Relaxed structures: P4132 Ta3Al2C(100) on P2/c InNbO4(010)

1 cell of Ta3Al2C(100) on 2 of InNbO4(010), with [001] along [101]; the film is strained by +3.5% and −2.8% in the plane and −0.1% along its normal. The learned potential PET-MAD placed the film on the substrate, for up to three pairs of terminations. DFT then relaxed up to 6 Å on each side of the interface, with the rest of the substrate held and the rest of the film rigid, and the same atoms of each slab alone.

The interface (14 Al, 7 C, 16 In, 16 Nb, 64 O and 21 Ta atoms), relaxed in r2SCAN+rVV10:
138
Lattice="-4.7572 5.1455 0 -4.9411 -5.1455 0 0 0 48" pbc="T T F"
O -3.642 -2.862 6.537
O -6.109 0.301 6.535
O -1.26 0.301 6.535
O -3.55 2.283 6.537
In -4.877 -1.278 7.121
In -4.785 3.867 7.121
Nb -7.256 1.291 7.629
Nb -2.406 1.291 7.629
O -6.257 -2.316 8.193
O -8.339 -0.249 8.193
O -3.49 -0.249 8.193
O -6.165 2.829 8.193
O -3.532 -2.855 9.333
O -6.212 0.286 9.333
O -1.363 0.286 9.333
O -3.44 2.29 9.333
Nb -7.296 -1.284 9.822
Nb -2.447 -1.284 9.822
In -4.918 -3.858 10.572
In -4.826 1.287 10.572
O -6.052 -2.074 10.978
O -8.544 -0.5 10.977
O -3.695 -0.5 10.977
O -5.96 3.071 10.978
O -3.737 -3.08 12.317
O -6.007 0.507 12.317
O -1.158 0.507 12.317
O -3.645 2.065 12.317
In -4.872 -1.286 12.688
In -4.78 3.859 12.688
Nb -7.251 1.286 13.495
Nb -2.402 1.286 13.495
O -6.269 -2.259 13.941
O -8.325 -0.314 13.941
O -3.476 -0.314 13.941
O -6.177 2.887 13.941
O -3.522 -2.887 15.115
O -6.223 0.314 15.115
O -1.373 0.314 15.115
O -3.43 2.259 15.115
Nb -7.297 -1.286 15.56
Nb -2.448 -1.286 15.56
In -4.918 -3.859 16.367
In -4.826 1.286 16.367
O -6.053 -2.065 16.739
O -8.54 -0.507 16.739
O -3.691 -0.507 16.739
O -5.961 3.08 16.739
O -3.737 -3.08 18.1
O -6.007 0.507 18.1
O -1.158 0.507 18.1
O -3.645 2.065 18.1
In -4.872 -1.286 18.472
In -4.78 3.859 18.472
Nb -7.251 1.286 19.279
Nb -2.402 1.286 19.279
O -6.269 -2.259 19.724
O -8.325 -0.314 19.724
O -3.476 -0.314 19.724
O -6.177 2.887 19.724
O -3.522 -2.887 20.898
O -6.223 0.314 20.898
O -1.373 0.314 20.898
O -3.43 2.259 20.898
Nb -7.297 -1.286 21.344
Nb -2.448 -1.286 21.344
In -4.918 -3.859 22.151
In -4.826 1.286 22.151
O -6.053 -2.065 22.522
O -8.54 -0.507 22.522
O -3.691 -0.507 22.522
O -5.961 3.08 22.522
O -3.648 2.118 23.824
O -3.703 -3.116 23.888
O -5.989 0.48 23.92
O -1.183 0.551 23.881
In -4.85 -1.328 24.242
In -4.805 3.894 24.216
Nb -7.219 1.254 25.117
Nb -2.445 1.359 25.05
O -3.49 -0.272 25.463
O -6.178 2.91 25.474
O -6.263 -2.211 25.552
O -8.452 -0.268 25.562
O -3.537 -2.841 26.585
O -3.543 2.302 26.556
O -1.4 0.428 26.674
O -6.329 0.287 26.792
Nb -2.431 -1.214 26.954
Nb -7.472 -1.363 27.06
In -4.86 -3.751 27.874
O -5.992 3.348 28.301
O -6.486 -2.211 28.434
O -3.684 -0.764 28.352
O -8.513 -0.514 28.563
In -5.354 0.745 28.758
Ta -5.046 3.951 29.948
Al -3.44 -1.603 29.967
Ta -6.127 -2.853 30.312
Ta -7.953 0.575 30.437
Al -3.824 1.9 31.055
C -7.732 -1.401 31.151
C -5.17 -4.643 31.267
Ta -5.414 -0.518 31.618
Al -6.322 2.266 31.84
Ta -2.228 -0.022 31.935
Ta -4.383 -3.092 32.627
Al -7.066 -2.325 32.913
Ta -4.482 4.197 32.986
C -3.91 -0.924 33.11
Al -7.017 0.438 33.623
Ta -4.298 1.221 33.757
Ta -2.316 -1.795 34.361
Al -1.436 1.043 34.577
Ta -5.143 -1.35 34.904
C -5.024 3.012 34.9
Al -3.953 -4.019 35.355
Ta -7.93 -1.779 35.51
Ta -5.892 1.268 36.146
Al -3.202 0.38 36.319
C -6.314 -0.882 36.713
Ta -5.444 4.258 36.7
Al -3.249 -2.173 37.088
Ta -5.96 -3.034 37.283
Ta -7.897 0.016 37.907
Al -3.798 2.243 38.091
C -5.21 -4.713 38.473
Ta -5.108 -0.411 38.504
Al -6.256 2.222 38.888
Ta -2.327 -0.037 38.956
Ta -4.352 -2.976 39.671
Al -7.019 -2.166 40.025
Ta -4.586 4.182 40.037
C -3.956 -0.91 40.339
Al -7.07 0.578 40.731
Ta -4.203 1.192 40.724
Ta -2.247 -1.702 41.26
Al -1.327 0.901 41.512

The strained slab of P4132 Ta3Al2C(100) alone (14 Al, 7 C and 21 Ta atoms), relaxed in r2SCAN+rVV10:
42
Lattice="-4.7572 5.1455 0 -4.9411 -5.1455 0 0 0 25.6" pbc="T T F"
C -6.317 -1.123 6.934
Al -3.283 -2.15 7.105
Ta -5.465 4.188 7.057
Ta -5.919 -3.079 7.282
Ta -7.877 -0.085 7.755
Al -3.823 2.178 8.005
C -5.172 -4.736 8.498
Ta -5.18 -0.484 8.591
Al -6.293 2.234 8.904
Ta -2.353 0.002 9.041
Ta -4.395 -3.078 9.66
Al -7.096 -2.204 9.863
C -3.92 -0.927 10.261
Ta -4.625 4.234 10.259
Al -7.029 0.369 10.597
Ta -4.296 1.256 10.819
Ta -2.365 -1.795 11.462
Al -1.485 1.112 11.614
Ta -5.172 -1.339 11.997
C -5.073 2.935 12.027
Al -3.985 -4.027 12.418
Ta -7.962 -1.787 12.574
Ta -5.925 1.26 13.209
Al -3.234 0.372 13.382
C -6.346 -0.89 13.777
Ta -5.476 4.25 13.763
Al -3.281 -2.181 14.151
Ta -5.993 -3.042 14.346
Ta -7.929 0.007 14.97
Al -3.83 2.234 15.154
C -5.243 -4.722 15.536
Ta -5.14 -0.419 15.567
Ta -2.359 -0.046 16.02
Al -6.288 2.214 15.952
Ta -4.384 -2.985 16.735
Al -7.051 -2.175 17.088
Ta -4.618 4.173 17.1
C -3.988 -0.918 17.403
Al -7.102 0.57 17.795
Ta -4.235 1.183 17.787
Ta -2.279 -1.71 18.323
Al -1.359 0.892 18.576

The interface (14 Al, 7 C, 16 In, 16 Nb, 64 O and 21 Ta atoms), relaxed in r2SCAN+rVV10:
138
Lattice="-4.7572 5.1455 0 -4.9411 -5.1455 0 0 0 48" pbc="T T F"
O -3.642 -2.862 6.572
O -6.109 0.301 6.57
O -1.26 0.301 6.57
O -3.55 2.283 6.572
In -4.877 -1.278 7.156
In -4.785 3.867 7.156
Nb -7.256 1.291 7.664
Nb -2.406 1.291 7.664
O -6.257 -2.316 8.228
O -8.339 -0.249 8.228
O -3.49 -0.249 8.228
O -6.165 2.829 8.228
O -3.532 -2.855 9.368
O -6.212 0.286 9.368
O -1.363 0.286 9.368
O -3.44 2.29 9.368
Nb -7.296 -1.284 9.857
Nb -2.447 -1.284 9.857
In -4.918 -3.858 10.607
In -4.826 1.287 10.607
O -6.052 -2.074 11.013
O -8.544 -0.5 11.012
O -3.695 -0.5 11.012
O -5.96 3.071 11.013
O -3.737 -3.08 12.352
O -6.007 0.507 12.352
O -1.158 0.507 12.352
O -3.645 2.065 12.352
In -4.872 -1.286 12.723
In -4.78 3.859 12.723
Nb -7.251 1.286 13.53
Nb -2.402 1.286 13.53
O -6.269 -2.259 13.976
O -8.325 -0.314 13.976
O -3.476 -0.314 13.976
O -6.177 2.887 13.976
O -3.522 -2.887 15.15
O -6.223 0.314 15.15
O -1.373 0.314 15.15
O -3.43 2.259 15.15
Nb -7.297 -1.286 15.595
Nb -2.448 -1.286 15.595
In -4.918 -3.859 16.402
In -4.826 1.286 16.402
O -6.053 -2.065 16.774
O -8.54 -0.507 16.774
O -3.691 -0.507 16.774
O -5.961 3.08 16.774
O -3.737 -3.08 18.135
O -6.007 0.507 18.135
O -1.158 0.507 18.135
O -3.645 2.065 18.135
In -4.872 -1.286 18.507
In -4.78 3.859 18.507
Nb -7.251 1.286 19.314
Nb -2.402 1.286 19.314
O -6.269 -2.259 19.759
O -8.325 -0.314 19.759
O -3.476 -0.314 19.759
O -6.177 2.887 19.759
O -3.522 -2.887 20.933
O -6.223 0.314 20.933
O -1.373 0.314 20.933
O -3.43 2.259 20.933
Nb -7.297 -1.286 21.379
Nb -2.448 -1.286 21.379
In -4.918 -3.859 22.186
In -4.826 1.286 22.186
O -6.053 -2.065 22.557
O -8.54 -0.507 22.557
O -3.691 -0.507 22.557
O -5.961 3.08 22.557
O -6.001 0.528 23.946
O -1.179 0.494 23.899
O -3.651 2.044 23.912
O -3.725 -3.072 23.963
In -4.768 3.854 24.23
In -4.87 -1.276 24.29
Nb -2.418 1.247 25.106
Nb -7.243 1.291 25.159
O -6.324 -2.248 25.463
O -8.319 -0.326 25.462
O -6.082 2.902 25.55
O -3.476 -0.358 25.581
O -6.214 0.262 26.736
O -1.332 0.387 26.676
O -3.378 -2.86 26.782
O -3.496 2.169 26.771
Nb -7.364 -1.365 26.995
Nb -2.201 -1.188 27.073
O -8.555 -0.466 28.186
O -6.25 -2.179 28.317
In -4.935 1.095 28.263
O -5.74 3.23 28.405
O -3.329 -0.684 28.583
In -3.935 -3.423 28.672
Al -4.676 4.156 29.534
Ta -6.5 -2.73 30.16
Ta -3.736 -0.652 30.569
Al -6.432 0.155 30.788
C -3.212 1.408 31.086
Ta -4.102 -3.583 31.417
Al -6.3 2.826 31.548
Ta -3.514 3.484 31.843
Ta -1.635 0.533 32.408
Al -5.698 -1.621 32.58
Ta -4.438 0.977 32.926
C -9.297 0.133 32.974
Al -3.258 -1.654 33.371
Ta -7.234 0.595 33.566
Ta -5.189 3.594 34.171
Al -7.425 -2.426 34.37
C -5.609 1.469 34.732
Ta -4.931 -3.684 34.762
Al -2.553 0.182 35.109
Ta -5.269 -0.684 35.32
Ta -7.198 2.351 35.952
Al -8.074 -0.551 36.117
C -4.489 -2.389 36.519
Ta -4.407 1.931 36.505
Al -0.818 -0.56 36.891
Ta -6.543 -2.819 37.053
Ta -3.621 -0.696 37.717
Al -6.333 0.173 37.895
Ta -4.067 -3.698 38.225
C -3.197 1.458 38.271
Al -6.331 2.753 38.673
Ta -3.551 3.62 38.782
Ta -1.624 0.56 39.467
Al -5.642 -1.665 39.633
C -9.262 0.17 39.923
Ta -4.493 1.089 39.927
Al -3.129 -1.632 40.638
Ta -7.295 0.37 40.667
C -6.161 2.066 41.011
Ta -4.98 3.728 41.211
Al -2.514 2.572 41.389
Ta -4.889 -3.645 41.493

The strained slab of P4132 Ta3Al2C(100) alone (14 Al, 7 C and 21 Ta atoms), relaxed in r2SCAN+rVV10:
42
Lattice="-4.7572 5.1455 0 -4.9411 -5.1455 0 0 0 25.6" pbc="T T F"
Al -0.649 -0.314 7.004
Ta -6.408 -2.921 7.283
Ta -3.555 -0.607 7.8
Al -6.354 0.022 7.828
C -3.239 1.488 8.137
Ta -4.011 -3.602 8.506
Al -6.22 2.771 8.529
Ta -3.488 3.553 8.877
Al -5.631 -1.64 9.65
Ta -1.613 0.656 9.586
Ta -4.389 1.016 9.997
C -9.271 0.168 10.054
Al -3.183 -1.632 10.444
Ta -7.182 0.562 10.625
Ta -5.131 3.643 11.255
Al -7.391 -2.383 11.435
Ta -4.882 -3.65 11.836
C -5.573 1.506 11.794
Al -2.519 0.215 12.215
Ta -5.224 -0.646 12.403
Ta -7.153 2.387 13.028
Al -8.028 -0.515 13.194
C -4.444 -2.353 13.595
Ta -4.361 1.968 13.582
Al -0.772 -0.524 13.968
Ta -6.498 -2.783 14.13
Ta -3.575 -0.66 14.793
Al -6.287 0.209 14.972
Ta -4.021 -3.662 15.302
C -3.151 1.494 15.348
Al -6.285 2.789 15.749
Ta -3.506 3.656 15.858
Ta -1.579 0.596 16.543
Al -5.596 -1.629 16.71
C -9.216 0.206 17
Ta -4.447 1.125 17.004
Al -3.083 -1.596 17.715
Ta -7.249 0.406 17.744
C -6.115 2.102 18.088
Ta -4.934 3.764 18.287
Al -2.469 2.608 18.466
Ta -4.843 -3.609 18.57

The interface (14 Al, 7 C, 16 In, 16 Nb, 64 O and 21 Ta atoms), relaxed in r2SCAN+rVV10:
138
Lattice="-4.7572 5.1455 0 -4.9411 -5.1455 0 0 0 48" pbc="T T F"
O -3.642 -2.862 6.699
O -6.109 0.301 6.697
O -1.26 0.301 6.697
O -3.55 2.283 6.699
In -4.877 -1.278 7.283
In -4.785 3.867 7.283
Nb -7.256 1.291 7.791
Nb -2.406 1.291 7.791
O -6.257 -2.316 8.355
O -8.339 -0.249 8.355
O -3.49 -0.249 8.355
O -6.165 2.829 8.355
O -3.532 -2.855 9.495
O -6.212 0.286 9.495
O -1.363 0.286 9.495
O -3.44 2.29 9.495
Nb -7.296 -1.284 9.984
Nb -2.447 -1.284 9.984
In -4.918 -3.858 10.734
In -4.826 1.287 10.734
O -6.052 -2.074 11.14
O -8.544 -0.5 11.139
O -3.695 -0.5 11.139
O -5.96 3.071 11.14
O -3.737 -3.08 12.479
O -6.007 0.507 12.479
O -1.158 0.507 12.479
O -3.645 2.065 12.479
In -4.872 -1.286 12.85
In -4.78 3.859 12.85
Nb -7.251 1.286 13.657
Nb -2.402 1.286 13.657
O -6.269 -2.259 14.103
O -8.325 -0.314 14.103
O -3.476 -0.314 14.103
O -6.177 2.887 14.103
O -3.522 -2.887 15.277
O -6.223 0.314 15.277
O -1.373 0.314 15.277
O -3.43 2.259 15.277
Nb -7.297 -1.286 15.722
Nb -2.448 -1.286 15.722
In -4.918 -3.859 16.529
In -4.826 1.286 16.529
O -6.053 -2.065 16.901
O -8.54 -0.507 16.901
O -3.691 -0.507 16.901
O -5.961 3.08 16.901
O -3.737 -3.08 18.262
O -6.007 0.507 18.262
O -1.158 0.507 18.262
O -3.645 2.065 18.262
In -4.872 -1.286 18.634
In -4.78 3.859 18.634
Nb -7.251 1.286 19.441
Nb -2.402 1.286 19.441
O -6.269 -2.259 19.886
O -8.325 -0.314 19.886
O -3.476 -0.314 19.886
O -6.177 2.887 19.886
O -3.522 -2.887 21.06
O -6.223 0.314 21.06
O -1.373 0.314 21.06
O -3.43 2.259 21.06
Nb -7.297 -1.286 21.506
Nb -2.448 -1.286 21.506
In -4.918 -3.859 22.313
In -4.826 1.286 22.313
O -6.053 -2.065 22.684
O -8.54 -0.507 22.684
O -3.691 -0.507 22.684
O -5.961 3.08 22.684
O -1.172 0.51 23.997
O -3.646 2.064 23.989
O -3.684 -3.072 24.094
O -5.981 0.514 24.131
In -4.813 3.863 24.347
In -4.847 -1.312 24.424
Nb -2.411 1.306 25.2
Nb -7.181 1.326 25.326
O -6.344 -2.199 25.611
O -8.423 -0.26 25.596
O -3.451 -0.335 25.688
O -6.077 2.901 25.748
O -3.529 2.155 26.702
O -3.574 -2.714 26.843
O -1.263 0.356 26.786
O -6.49 0.384 27.027
Nb -7.653 -1.364 27.068
Nb -2.395 -1.191 27.219
In -4.902 -3.661 28.189
O -6.351 -1.991 28.336
O -4.016 4.178 28.506
O -3.114 -0.245 28.654
In -5.438 0.838 28.861
O -6.37 2.911 28.942
Al -5.26 4.057 29.915
Ta -7.528 -1.773 29.989
C -7.261 0.26 30.424
Ta -3.054 0.453 30.517
Al -5.433 -3.518 30.841
Ta -7.404 2.293 30.911
Ta -5.531 -0.502 31.647
Al -4.638 2.347 31.796
C -3.474 -1.027 32.041
Ta -8.323 -0.139 32.269
Al -2.208 2.377 32.629
Ta -1.429 -0.557 32.665
Ta -4.305 -2.64 33.33
Al -6.389 1.604 33.554
C -4.812 -4.779 33.931
Ta -3.883 0.334 33.899
Al -6.436 -0.931 34.322
Ta -4.25 3.326 34.5
Ta -1.408 1.224 35.143
Al -2.281 -1.687 35.297
Ta -8.312 0.795 35.685
C -3.454 1.621 35.699
Al -4.722 -1.693 36.092
Ta -5.506 1.208 36.249
Ta -7.536 -1.816 36.849
Al -5.31 4.207 37.071
C -7.075 0.349 37.451
Ta -3.055 0.324 37.451
Al -5.455 -3.53 37.836
Ta -2.742 -2.642 38.041
Ta -5.51 -0.614 38.614
Al -4.679 2.357 38.819
Ta -8.309 -0.164 39.123
C -3.446 -1.054 39.3
Al -2.228 2.33 39.665
Ta -1.4 -0.446 39.759
Ta -4.431 -2.872 40.404
Ta -3.963 0.374 40.702
Al -6.383 1.803 40.747
C -9.388 0.275 41.003
Al -6.383 -0.92 41.318
Ta -4.149 3.475 41.389

The strained slab of P4132 Ta3Al2C(100) alone (14 Al, 7 C and 21 Ta atoms), relaxed in r2SCAN+rVV10:
42
Lattice="-4.7572 5.1455 0 -4.9411 -5.1455 0 0 0 25.6" pbc="T T F"
Ta -7.576 -1.753 7.075
Al -5.334 4.144 7.1
C -7.178 0.181 7.464
Al -5.378 -3.453 7.749
Ta -2.913 0.296 7.819
Ta -7.315 2.196 8.085
Ta -5.468 -0.582 8.653
Al -4.595 2.26 8.829
C -3.44 -1.15 9.209
Ta -8.301 -0.25 9.307
Al -2.146 2.281 9.67
Ta -1.384 -0.677 9.881
Ta -4.235 -2.73 10.438
Al -6.319 1.509 10.636
C -4.742 -4.863 11.024
Ta -3.828 0.24 11.011
Al -6.376 -1.032 11.39
Ta -4.163 3.235 11.604
Ta -1.353 1.14 12.254
Al -2.222 -1.782 12.402
Ta -8.253 0.7 12.79
C -3.394 1.525 12.804
Al -4.662 -1.788 13.197
Ta -5.447 1.112 13.354
Ta -7.476 -1.911 13.954
Al -5.25 4.112 14.175
Ta -2.996 0.229 14.556
C -7.016 0.253 14.556
Al -5.395 -3.625 14.941
Ta -2.683 -2.738 15.146
Ta -5.451 -0.709 15.719
Al -4.62 2.262 15.924
Ta -8.25 -0.26 16.227
C -3.387 -1.149 16.405
Al -2.169 2.235 16.77
Ta -1.341 -0.542 16.863
Ta -4.372 -2.968 17.509
Ta -3.904 0.279 17.807
Al -6.323 1.707 17.852
C -9.329 0.18 18.108
Al -6.324 -1.015 18.423
Ta -4.089 3.379 18.494
